Relaxed crystal structures

Mg2SiO4 (R-3), no spin, relaxed in r2SCAN:
{"group": "R-3", "cell": {"a": 13.903, "c": 9.362}, "sites": [["Mg", "18f", 0.0183, 0.2075, 0.0852], ["Mg", "18f", 0.0242, 0.2176, 0.4193], ["Si", "18f", 0.2124, 0.1952, 0.2497], ["O", "18f", 0.1074, 0.2178, 0.2526], ["O", "18f", 0.3243, 0.3171, 0.2486], ["O", "18f", 0.2098, 0.1252, 0.3927], ["O", "18f", 0.2019, 0.1268, 0.1037]]}

BiCl3 (Pnma), no spin, relaxed in r2SCAN:
{"group": "Pnma", "cell": {"a": 7.74, "b": 8.938, "c": 6.417}, "sites": [["Bi", "4c", 0.9427, 0.25, 0.0103], ["Cl", "4c", 0.0544, 0.25, 0.6448], ["Cl", "8d", 0.1726, 0.0624, 0.1406]]}

BiBr3 (Pnma), no spin, relaxed in r2SCAN:
{"group": "Pnma", "cell": {"a": 7.869, "b": 10.111, "c": 6.817}, "sites": [["Bi", "4c", 0.96, 0.25, 0.0299], ["Br", "4c", 0.0629, 0.25, 0.6588], ["Br", "8d", 0.1794, 0.067, 0.158]]}

BiF3 (Pnma), no spin, relaxed in r2SCAN:
{"group": "Pnma", "cell": {"a": 6.551, "b": 7.051, "c": 4.814}, "sites": [["Bi", "4c", 0.363, 0.25, 0.0357], ["F", "4c", 0.5366, 0.25, 0.624], ["F", "8d", 0.1641, 0.0594, 0.3593]]}
